Relaxed surfaces of CsGaSCl2 (Immm)

Miller indices refer to the conventional cell with roughly a = 9.2 Å, b = 7.3 Å, c = 10.2 Å. A slab's termination, or an adsorbate's site, needn't be the most stable one. Unless it was free, the lattice is the bulk crystal's, which may come from another functional.

A (211) slab (12 Cl, 6 Cs, 6 Ga and 6 S atoms), relaxed in r2SCAN with the first 12 atoms held:
30
Lattice="7.7439 0 0 2.8508 11.7971 0 0 0 27.696" pbc="T T F"
Cl 5.221 4.35 11.89
Cl 6.254 9.734 12.106
S 1.557 3.995 12.499
Ga 3.539 4.687 13.314
Cl 3.592 6.882 13.7
Cs 5.782 0.789 13.818
Cs 7.256 6.675 13.878
Cl 1.703 0.582 13.996
Ga 1.756 2.777 14.382
S 3.737 3.469 15.197
Cl 9.635 9.527 15.59
Cl 7.818 3.114 15.806
Cl 3.875 10.823 8.487
S 7.863 10.581 8.828
Ga 9.816 11.224 9.73
Cs 4.177 7.567 10.163
Cl 7.046 1.592 10.252
Cs 2.858 1.23 10.426
Cl 7.801 7.132 10.365
Ga 7.953 9.341 10.689
S 9.89 9.979 11.628
S 5.999 9.282 16.068
Ga 7.937 9.919 17.007
Cl 5.237 0.331 17.331
Cs 2.436 6.233 17.27
Cl 5.992 5.872 17.444
Cs 3.968 11.694 17.533
Ga 6.073 8.037 17.966
S 8.026 8.68 18.868
Cl 4.271 8.438 19.209

A (100) slab (12 Cl, 6 Cs, 6 Ga and 6 S atoms), relaxed in r2SCAN:
30
Lattice="7.1814 0 0 0 9.7839 0 0 0 30.734" pbc="T T F"
S 0 0 8.683
Cs 3.591 0 8.734
Ga 0 1.423 10.449
Ga 0 8.361 10.449
Cl 1.796 2.723 10.481
Cl 5.385 2.723 10.481
Cl 1.796 7.061 10.481
Cl 5.385 7.061 10.481
S 0 0 12.194
Cs 0 4.892 12.807
Cs 3.591 0 13.004
S 3.591 4.892 13.611
Cl 1.837 2.105 15.367
Cl 5.344 2.105 15.367
Ga 3.591 3.483 15.367
Ga 3.591 6.301 15.367
Cl 1.837 7.679 15.367
Cl 5.344 7.679 15.367
S 3.591 4.892 17.123
Cs 3.591 0 17.73
Cs 0 4.892 17.927
S 0 0 18.54
Ga 0 1.423 20.285
Cl 1.796 2.723 20.253
Cl 5.385 2.723 20.253
Cl 1.796 7.061 20.253
Cl 5.385 7.061 20.253
Ga 0 8.361 20.285
Cs 3.591 0 22
S 0 0 22.051
